Relaxed surfaces of FeWO4 (P2/c)

Miller indices refer to the conventional cell with roughly a = 4.7 Å, b = 5.7 Å, c = 5.0 Å, beta = 89.9°. A slab's termination, or an adsorbate's site, needn't be the most stable one. Unless it was free, the lattice is the bulk crystal's, which may come from another functional.

A (010) slab with OH added as an adsorbate (8 Fe, 1 H, 33 O and 8 W atoms, net moment 1 μB), relaxed in r2SCAN+U with the first 16 atoms held:
50
Lattice="4.9952 0 0 0.0247 9.5261 0 0 0 24.6938" pbc="T T F"
O 2.853 1.166 6.137
O 4.634 3.639 6.12
O 2.865 5.932 6.138
O 4.647 8.401 6.121
Fe 1.249 2.403 6.581
Fe 1.262 7.166 6.58
W 3.748 0.021 7.172
W 3.76 4.785 7.171
O 0.285 1.048 7.651
O 2.218 3.753 7.662
O 0.297 5.811 7.65
O 2.231 8.515 7.663
O 4.696 3.762 8.846
O 4.709 8.525 8.847
O 2.815 1.015 8.88
O 2.827 5.779 8.881
W 1.251 4.756 9.295
W 1.269 9.506 9.297
Fe 3.735 2.357 10.109
Fe 3.747 7.124 10.127
O 0.511 1.209 10.369
O 1.956 3.551 10.422
O 0.517 5.973 10.38
O 1.975 8.316 10.439
O 3.034 1.217 11.838
O 4.431 3.549 11.761
O 2.997 5.978 11.821
O 4.488 8.321 11.767
Fe 1.24 2.357 12.045
Fe 1.244 7.121 12.095
W 3.798 0.01 12.912
W 3.691 4.725 12.895
O 0.385 1.012 13.292
O 2.128 3.765 13.301
O 0.282 5.756 13.311
O 2.259 8.546 13.35
O 2.741 5.802 14.546
O 4.782 8.506 14.53
O 2.889 1.074 14.607
O 4.6 3.72 14.555
W 1.187 4.801 14.989
W 1.348 9.523 15.004
Fe 3.758 7.16 15.615
Fe 3.734 2.438 15.794
O 0.446 1.159 15.997
O 2.004 3.592 15.978
O 0.319 5.929 16.055
O 2.193 8.38 16.079
O 3.887 2.633 17.589
H 4.685 2.244 17.965

A (010) slab with OH added as an adsorbate (8 Fe, 1 H, 33 O and 8 W atoms, net moment 1 μB), relaxed in r2SCAN+U with the first 16 atoms held:
50
Lattice="4.9952 0 0 0.0247 9.5261 0 0 0 24.6938" pbc="T T F"
O 2.853 1.166 6.137
O 4.634 3.639 6.12
O 2.865 5.932 6.138
O 4.647 8.401 6.121
Fe 1.249 2.403 6.581
Fe 1.262 7.166 6.58
W 3.748 0.021 7.172
W 3.76 4.785 7.171
O 0.285 1.048 7.651
O 2.218 3.753 7.662
O 0.297 5.811 7.65
O 2.231 8.515 7.663
O 4.696 3.762 8.846
O 4.709 8.525 8.847
O 2.815 1.015 8.88
O 2.827 5.779 8.881
W 1.25 4.756 9.296
W 1.268 9.506 9.298
Fe 3.734 2.356 10.105
Fe 3.746 7.124 10.123
O 0.512 1.209 10.371
O 1.955 3.55 10.422
O 0.519 5.973 10.382
O 1.973 8.316 10.439
O 3.035 1.216 11.838
O 4.432 3.55 11.756
O 2.999 5.978 11.819
O 4.487 8.323 11.765
Fe 1.238 2.356 12.051
Fe 1.243 7.121 12.099
W 3.798 0.009 12.912
W 3.694 4.724 12.892
O 0.381 1.013 13.297
O 2.133 3.764 13.301
O 0.284 5.755 13.313
O 2.26 8.545 13.353
O 4.607 3.717 14.547
O 2.745 5.798 14.547
O 4.784 8.502 14.527
O 2.886 1.074 14.613
W 1.192 4.797 14.991
W 1.348 9.519 15.01
Fe 3.763 7.157 15.615
Fe 3.746 2.446 15.792
O 0.444 1.149 16.008
O 2.003 3.581 15.979
O 0.326 5.928 16.056
O 2.192 8.374 16.082
O 3.951 2.738 17.568
H 4.761 2.376 17.945

A (010) slab with O added as an adsorbate (8 Fe, 33 O and 8 W atoms), relaxed in r2SCAN+U with the first 16 atoms held:
49
Lattice="4.9952 0 0 0.0247 9.5261 0 0 0 24.6938" pbc="T T F"
O 2.853 1.166 6.137
O 4.634 3.639 6.12
O 2.865 5.932 6.138
O 4.647 8.401 6.121
Fe 1.249 2.403 6.581
Fe 1.262 7.166 6.58
W 3.748 0.021 7.172
W 3.76 4.785 7.171
O 0.285 1.048 7.651
O 2.218 3.753 7.662
O 0.297 5.811 7.65
O 2.231 8.515 7.663
O 4.696 3.762 8.846
O 4.709 8.525 8.847
O 2.815 1.015 8.88
O 2.827 5.779 8.881
W 1.251 4.755 9.296
W 1.269 9.506 9.297
Fe 3.736 2.358 10.11
Fe 3.747 7.123 10.125
O 0.511 1.209 10.369
O 1.957 3.551 10.424
O 0.518 5.971 10.38
O 1.974 8.315 10.438
O 3.032 1.213 11.829
O 4.432 3.548 11.769
O 2.999 5.972 11.821
O 4.486 8.314 11.765
Fe 1.24 2.362 12.048
Fe 1.245 7.119 12.094
W 3.794 0.007 12.904
W 3.696 4.729 12.902
O 0.378 1.011 13.284
O 2.135 3.763 13.314
O 0.288 5.756 13.314
O 2.253 8.546 13.347
O 2.751 5.808 14.544
O 4.775 8.51 14.532
O 2.883 1.076 14.585
O 4.616 3.717 14.568
W 1.199 4.802 14.998
W 1.341 9.522 15.001
Fe 3.759 7.163 15.632
Fe 3.749 2.402 15.765
O 0.454 1.177 15.986
O 2.036 3.617 15.999
O 0.327 5.935 16.054
O 2.192 8.388 16.074
O 3.769 2.429 17.555

A (010) slab with O added as an adsorbate (8 Fe, 33 O and 8 W atoms), relaxed in r2SCAN+U with the first 16 atoms held:
49
Lattice="4.9952 0 0 0.0247 9.5261 0 0 0 24.6938" pbc="T T F"
O 2.853 1.166 6.137
O 4.634 3.639 6.12
O 2.865 5.932 6.138
O 4.647 8.401 6.121
Fe 1.249 2.403 6.581
Fe 1.262 7.166 6.58
W 3.748 0.021 7.172
W 3.76 4.785 7.171
O 0.285 1.048 7.651
O 2.218 3.753 7.662
O 0.297 5.811 7.65
O 2.231 8.515 7.663
O 4.696 3.762 8.846
O 4.709 8.525 8.847
O 2.815 1.015 8.88
O 2.827 5.779 8.881
W 1.253 4.746 9.298
W 1.265 9.513 9.297
Fe 3.73 2.357 10.117
Fe 3.75 7.121 10.108
O 0.511 1.207 10.383
O 1.948 3.55 10.441
O 0.525 5.975 10.375
O 1.977 8.315 10.427
O 4.437 3.533 11.745
O 4.49 8.327 11.746
O 3.005 1.205 11.834
O 3.035 5.971 11.798
Fe 1.229 2.347 12.09
Fe 1.271 7.113 12.066
W 3.75 4.74 12.892
W 3.781 9.505 12.897
O 0.374 5.735 13.304
O 2.221 8.513 13.33
O 0.308 1.029 13.359
O 2.198 3.73 13.389
O 4.68 3.765 14.459
O 2.826 5.823 14.478
O 4.762 8.448 14.474
O 2.789 1.009 14.592
W 1.265 4.785 14.989
W 1.311 9.45 15.031
Fe 3.951 2.32 15.539
Fe 3.761 7.141 15.594
O 0.418 5.998 15.952
O 0.331 0.949 16.121
O 2.195 8.314 16.079
O 2.619 3.929 16.225
O 1.28 3.355 16.275

A (010) slab with O added as an adsorbate (8 Fe, 33 O and 8 W atoms, net moment 2 μB), relaxed in r2SCAN+U with the first 16 atoms held:
49
Lattice="4.9952 0 0 0.0247 9.5261 0 0 0 24.6938" pbc="T T F"
O 2.853 1.166 6.137
O 4.634 3.639 6.12
O 2.865 5.932 6.138
O 4.647 8.401 6.121
Fe 1.249 2.403 6.581
Fe 1.262 7.166 6.58
W 3.748 0.021 7.172
W 3.76 4.785 7.171
O 0.285 1.048 7.651
O 2.218 3.753 7.662
O 0.297 5.811 7.65
O 2.231 8.515 7.663
O 4.696 3.762 8.846
O 4.709 8.525 8.847
O 2.815 1.015 8.88
O 2.827 5.779 8.881
W 1.249 4.76 9.295
W 1.27 9.501 9.297
Fe 3.736 2.354 10.103
Fe 3.745 7.124 10.137
O 0.511 1.208 10.362
O 1.958 3.552 10.416
O 0.518 5.973 10.387
O 1.971 8.313 10.444
O 4.435 3.548 11.746
O 3.04 1.211 11.827
O 3.001 5.977 11.837
O 4.482 8.311 11.778
Fe 1.246 2.357 12.026
Fe 1.244 7.119 12.115
W 3.802 0.015 12.917
W 3.699 4.71 12.895
O 0.396 1.01 13.262
O 2.132 3.756 13.285
O 0.294 5.718 13.334
O 2.253 8.557 13.365
O 4.61 3.658 14.536
O 4.789 8.519 14.525
O 2.9 1.113 14.591
O 2.751 5.778 14.558
W 1.333 0.05 14.987
W 1.218 4.737 14.991
Fe 3.776 7.16 15.585
Fe 3.818 2.473 15.822
O 0.375 1.207 15.934
O 2.107 3.525 15.931
O 0.34 5.866 16.048
O 2.188 8.428 16.067
O 4.192 3.015 17.258

A (010) slab with O added as an adsorbate (8 Fe, 33 O and 8 W atoms), relaxed in r2SCAN+U with the first 16 atoms held:
49
Lattice="4.9952 0 0 0.0247 9.5261 0 0 0 24.6938" pbc="T T F"
O 2.853 1.166 6.137
O 4.634 3.639 6.12
O 2.865 5.932 6.138
O 4.647 8.401 6.121
Fe 1.249 2.403 6.581
Fe 1.262 7.166 6.58
W 3.748 0.021 7.172
W 3.76 4.785 7.171
O 0.285 1.048 7.651
O 2.218 3.753 7.662
O 0.297 5.811 7.65
O 2.231 8.515 7.663
O 4.696 3.762 8.846
O 4.709 8.525 8.847
O 2.815 1.015 8.88
O 2.827 5.779 8.881
W 1.249 4.757 9.296
W 1.269 9.504 9.298
Fe 3.734 2.355 10.103
Fe 3.744 7.123 10.125
O 0.513 1.207 10.37
O 1.957 3.55 10.417
O 0.523 5.975 10.385
O 1.971 8.316 10.444
O 4.442 3.551 11.73
O 3.034 1.214 11.843
O 3.014 5.984 11.829
O 4.481 8.322 11.771
Fe 1.24 2.352 12.044
Fe 1.245 7.117 12.108
W 3.792 0.006 12.92
W 3.716 4.716 12.883
O 0.378 1.012 13.296
O 2.153 3.754 13.281
O 0.31 5.736 13.321
O 2.248 8.554 13.371
O 4.648 3.671 14.491
O 4.778 8.498 14.519
O 2.866 1.099 14.625
O 2.77 5.754 14.559
W 1.311 0.023 15.011
W 1.221 4.729 14.989
Fe 3.775 7.139 15.589
Fe 3.798 2.463 15.818
O 2.074 3.494 15.945
O 0.331 1.132 15.999
O 0.357 5.875 16.035
O 2.175 8.392 16.07
O 4.308 3.203 17.153

A (010) slab with O2H added as an adsorbate (8 Fe, 1 H, 34 O and 8 W atoms, net moment 1 μB), relaxed in r2SCAN+U with the first 16 atoms held:
51
Lattice="4.9952 0 0 0.0247 9.5261 0 0 0 24.6938" pbc="T T F"
O 2.853 1.166 6.137
O 4.634 3.639 6.12
O 2.865 5.932 6.138
O 4.647 8.401 6.121
Fe 1.249 2.403 6.581
Fe 1.262 7.166 6.58
W 3.748 0.021 7.172
W 3.76 4.785 7.171
O 0.285 1.048 7.651
O 2.218 3.753 7.662
O 0.297 5.811 7.65
O 2.231 8.515 7.663
O 4.696 3.762 8.846
O 4.709 8.525 8.847
O 2.815 1.015 8.88
O 2.827 5.779 8.881
W 1.251 4.754 9.296
W 1.268 9.507 9.297
Fe 3.736 2.354 10.111
Fe 3.748 7.124 10.122
O 0.51 1.208 10.371
O 1.957 3.55 10.423
O 0.518 5.973 10.379
O 1.974 8.316 10.438
O 3.031 1.216 11.844
O 4.439 3.55 11.755
O 3.004 5.981 11.819
O 4.484 8.322 11.765
Fe 1.239 2.356 12.052
Fe 1.245 7.128 12.092
W 3.79 0.002 12.916
W 3.707 4.731 12.888
O 0.373 1.014 13.301
O 2.144 3.768 13.3
O 0.299 5.758 13.306
O 2.249 8.544 13.353
O 4.626 3.721 14.537
O 2.766 5.795 14.549
O 4.774 8.5 14.526
O 2.869 1.07 14.614
W 1.212 4.794 14.983
W 1.337 9.524 15.015
Fe 3.769 7.158 15.633
Fe 3.786 2.442 15.765
O 0.405 1.137 16.016
O 2.018 3.574 15.978
O 0.346 5.924 16.047
O 2.185 8.376 16.079
O 4.072 2.749 17.581
H 2.603 3.752 18.192
O 3.555 3.934 18.151

A (010) slab with O2H added as an adsorbate (8 Fe, 1 H, 34 O and 8 W atoms, net moment 1 μB), relaxed in r2SCAN+U with the first 16 atoms held:
51
Lattice="4.9952 0 0 0.0247 9.5261 0 0 0 24.6938" pbc="T T F"
O 2.853 1.166 6.137
O 4.634 3.639 6.12
O 2.865 5.932 6.138
O 4.647 8.401 6.121
Fe 1.249 2.403 6.581
Fe 1.262 7.166 6.58
W 3.748 0.021 7.172
W 3.76 4.785 7.171
O 0.285 1.048 7.651
O 2.218 3.753 7.662
O 0.297 5.811 7.65
O 2.231 8.515 7.663
O 4.696 3.762 8.846
O 4.709 8.525 8.847
O 2.815 1.015 8.88
O 2.827 5.779 8.881
W 1.251 4.756 9.295
W 1.268 9.507 9.297
Fe 3.738 2.362 10.108
Fe 3.745 7.12 10.127
O 0.51 1.212 10.366
O 1.957 3.554 10.426
O 0.517 5.971 10.381
O 1.971 8.313 10.438
O 3.023 1.209 11.801
O 4.432 3.548 11.787
O 3.002 5.963 11.828
O 4.48 8.304 11.762
Fe 1.242 2.373 12.048
Fe 1.247 7.115 12.097
W 3.781 0.01 12.884
W 3.704 4.733 12.922
O 0.366 1.012 13.261
O 2.141 3.763 13.339
O 0.292 5.761 13.327
O 2.243 8.547 13.343
O 2.867 1.083 14.532
O 2.75 5.824 14.544
O 4.766 8.536 14.534
O 4.631 3.726 14.603
W 1.304 0.027 14.988
W 1.207 4.798 15.019
Fe 3.752 7.183 15.606
Fe 3.729 2.344 15.779
O 0.446 1.242 15.951
O 2.104 3.67 16.043
O 0.332 5.948 16.064
O 2.174 8.42 16.068
O 3.221 1.844 17.504
O 3.872 0.738 18.099
H 3.314 0.627 18.882

A (010) slab with O2H added as an adsorbate (8 Fe, 1 H, 34 O and 8 W atoms, net moment 1 μB), relaxed in r2SCAN+U with the first 16 atoms held:
51
Lattice="4.9952 0 0 0.0247 9.5261 0 0 0 24.6938" pbc="T T F"
O 2.853 1.166 6.137
O 4.634 3.639 6.12
O 2.865 5.932 6.138
O 4.647 8.401 6.121
Fe 1.249 2.403 6.581
Fe 1.262 7.166 6.58
W 3.748 0.021 7.172
W 3.76 4.785 7.171
O 0.285 1.048 7.651
O 2.218 3.753 7.662
O 0.297 5.811 7.65
O 2.231 8.515 7.663
O 4.696 3.762 8.846
O 4.709 8.525 8.847
O 2.815 1.015 8.88
O 2.827 5.779 8.881
W 1.251 4.757 9.295
W 1.269 9.506 9.297
Fe 3.737 2.362 10.107
Fe 3.745 7.12 10.129
O 0.511 1.211 10.366
O 1.956 3.553 10.425
O 0.516 5.971 10.38
O 1.973 8.314 10.438
O 3.028 1.213 11.81
O 4.429 3.548 11.783
O 2.997 5.963 11.827
O 4.486 8.31 11.762
Fe 1.241 2.373 12.045
Fe 1.247 7.113 12.097
W 3.793 0.014 12.888
W 3.693 4.726 12.919
O 0.379 1.012 13.263
O 2.13 3.761 13.335
O 0.279 5.765 13.323
O 2.255 8.549 13.343
O 2.732 5.824 14.539
O 4.775 8.534 14.535
O 2.888 1.086 14.555
O 4.616 3.728 14.594
W 1.317 0.017 14.985
W 1.184 4.802 15.014
Fe 3.745 7.178 15.587
Fe 3.737 2.341 15.81
O 0.482 1.231 15.956
O 2.072 3.676 16.043
O 0.315 5.95 16.066
O 2.192 8.418 16.071
O 3.368 1.826 17.589
O 4.09 3.064 17.821
H 3.356 3.675 18.011

A (010) slab with O2H added as an adsorbate (8 Fe, 1 H, 34 O and 8 W atoms, net moment 0.8 μB), relaxed in r2SCAN+U with the first 16 atoms held:
51
Lattice="4.9952 0 0 0.0247 9.5261 0 0 0 24.6938" pbc="T T F"
O 2.853 1.166 6.137
O 4.634 3.639 6.12
O 2.865 5.932 6.138
O 4.647 8.401 6.121
Fe 1.249 2.403 6.581
Fe 1.262 7.166 6.58
W 3.748 0.021 7.172
W 3.76 4.785 7.171
O 0.285 1.048 7.651
O 2.218 3.753 7.662
O 0.297 5.811 7.65
O 2.231 8.515 7.663
O 4.696 3.762 8.846
O 4.709 8.525 8.847
O 2.815 1.015 8.88
O 2.827 5.779 8.881
W 1.252 4.755 9.295
W 1.27 9.506 9.297
Fe 3.734 2.359 10.109
Fe 3.749 7.12 10.132
O 0.516 1.207 10.377
O 1.952 3.544 10.419
O 0.519 5.979 10.373
O 1.98 8.314 10.431
O 4.429 3.541 11.741
O 3.037 1.216 11.839
O 2.984 5.978 11.803
O 4.509 8.33 11.755
Fe 1.233 2.35 12.057
Fe 1.248 7.117 12.102
W 3.801 0.002 12.91
W 3.686 4.718 12.884
O 0.39 1.015 13.317
O 2.112 3.753 13.279
O 0.26 5.775 13.273
O 2.281 8.526 13.33
O 4.585 3.732 14.497
O 2.722 5.783 14.518
O 4.789 8.502 14.519
O 2.884 1.069 14.592
W 1.159 4.77 14.974
W 1.352 9.518 15.022
Fe 3.759 7.124 15.546
Fe 3.693 2.409 15.781
O 1.941 3.596 16.001
O 0.301 5.93 16.028
O 2.218 8.345 16.046
O 0.49 1.071 16.117
O 4.245 3.166 17.38
H 4.474 1.399 17.938
O 3.689 1.986 17.913

A (010) slab with O2H added as an adsorbate (8 Fe, 1 H, 34 O and 8 W atoms, net moment 1 μB), relaxed in r2SCAN+U with the first 16 atoms held:
51
Lattice="4.9952 0 0 0.0247 9.5261 0 0 0 24.6938" pbc="T T F"
O 2.853 1.166 6.137
O 4.634 3.639 6.12
O 2.865 5.932 6.138
O 4.647 8.401 6.121
Fe 1.249 2.403 6.581
Fe 1.262 7.166 6.58
W 3.748 0.021 7.172
W 3.76 4.785 7.171
O 0.285 1.048 7.651
O 2.218 3.753 7.662
O 0.297 5.811 7.65
O 2.231 8.515 7.663
O 4.696 3.762 8.846
O 4.709 8.525 8.847
O 2.815 1.015 8.88
O 2.827 5.779 8.881
W 1.25 4.755 9.296
W 1.268 9.506 9.298
Fe 3.734 2.355 10.106
Fe 3.746 7.125 10.122
O 0.513 1.208 10.372
O 1.955 3.549 10.422
O 0.52 5.973 10.382
O 1.973 8.316 10.439
O 3.035 1.215 11.84
O 4.435 3.549 11.751
O 3 5.98 11.817
O 4.487 8.324 11.765
Fe 1.237 2.351 12.054
Fe 1.243 7.124 12.099
W 3.795 0.005 12.916
W 3.696 4.724 12.885
O 0.379 1.015 13.308
O 2.133 3.765 13.294
O 0.284 5.756 13.312
O 2.261 8.539 13.356
O 4.609 3.711 14.537
O 2.748 5.79 14.546
O 4.785 8.503 14.523
O 2.872 1.077 14.61
W 1.324 0.007 15.018
W 1.194 4.789 14.984
Fe 3.766 7.156 15.589
Fe 3.751 2.466 15.803
O 0.413 1.124 16.037
O 2.001 3.569 15.971
O 0.322 5.915 16.053
O 2.194 8.377 16.08
O 4.143 3.009 17.567
O 3.426 1.773 17.829
H 4.165 1.17 18.017

A (010) slab with O2H added as an adsorbate (8 Fe, 1 H, 34 O and 8 W atoms, net moment 1 μB), relaxed in r2SCAN+U with the first 16 atoms held:
51
Lattice="4.9952 0 0 0.0247 9.5261 0 0 0 24.6938" pbc="T T F"
O 2.853 1.166 6.137
O 4.634 3.639 6.12
O 2.865 5.932 6.138
O 4.647 8.401 6.121
Fe 1.249 2.403 6.581
Fe 1.262 7.166 6.58
W 3.748 0.021 7.172
W 3.76 4.785 7.171
O 0.285 1.048 7.651
O 2.218 3.753 7.662
O 0.297 5.811 7.65
O 2.231 8.515 7.663
O 4.696 3.762 8.846
O 4.709 8.525 8.847
O 2.815 1.015 8.88
O 2.827 5.779 8.881
W 1.251 4.755 9.297
W 1.268 9.508 9.298
Fe 3.734 2.355 10.108
Fe 3.747 7.125 10.122
O 0.512 1.209 10.372
O 1.955 3.549 10.424
O 0.52 5.973 10.382
O 1.972 8.316 10.438
O 3.03 1.214 11.838
O 4.439 3.551 11.753
O 3.003 5.979 11.819
O 4.482 8.321 11.765
Fe 1.239 2.353 12.056
Fe 1.245 7.126 12.095
W 3.787 0.002 12.914
W 3.706 4.728 12.888
O 0.37 1.013 13.301
O 2.146 3.765 13.302
O 0.296 5.757 13.312
O 2.249 8.542 13.355
O 4.624 3.722 14.539
O 2.76 5.799 14.548
O 4.772 8.502 14.525
O 2.865 1.071 14.607
W 1.31 0.001 15.016
W 1.208 4.798 14.986
Fe 3.763 7.162 15.631
Fe 3.774 2.441 15.767
O 0.413 1.149 16.014
O 2.016 3.575 15.981
O 0.342 5.927 16.052
O 2.179 8.374 16.08
O 4.03 2.67 17.596
H 2.5 3.576 18.206
O 3.448 3.774 18.259

A (010) slab (8 Fe, 32 O and 8 W atoms), relaxed in r2SCAN+U with the first 16 atoms held:
48
Lattice="4.9952 0 0 0.0247 9.5261 0 0 0 24.6938" pbc="T T F"
O 2.853 1.166 6.137
O 4.634 3.639 6.12
O 2.865 5.932 6.138
O 4.647 8.401 6.121
Fe 1.249 2.403 6.581
Fe 1.262 7.166 6.58
W 3.748 0.021 7.172
W 3.76 4.785 7.171
O 0.285 1.048 7.651
O 2.218 3.753 7.662
O 0.297 5.811 7.65
O 2.231 8.515 7.663
O 4.696 3.762 8.846
O 4.709 8.525 8.847
O 2.815 1.015 8.88
O 2.827 5.779 8.881
W 1.253 4.75 9.298
W 1.266 9.512 9.298
Fe 3.734 2.359 10.111
Fe 3.746 7.122 10.112
O 0.51 1.209 10.377
O 1.956 3.552 10.432
O 0.522 5.972 10.377
O 1.969 8.315 10.433
O 3.008 1.21 11.815
O 4.454 3.553 11.759
O 3.019 5.973 11.816
O 4.467 8.316 11.76
Fe 1.236 2.359 12.081
Fe 1.248 7.122 12.082
W 3.751 4.75 12.895
W 3.763 9.514 12.895
O 0.316 1.017 13.314
O 2.198 3.761 13.344
O 0.329 5.778 13.314
O 2.21 8.525 13.344
O 2.783 1.045 14.544
O 4.716 3.75 14.529
O 2.795 5.809 14.543
O 4.729 8.514 14.529
W 1.251 0.019 15.022
W 1.263 4.782 15.021
Fe 3.748 2.402 15.612
Fe 3.76 7.165 15.612
O 0.356 1.163 16.057
O 2.138 3.635 16.07
O 0.368 5.927 16.057
O 2.15 8.398 16.071
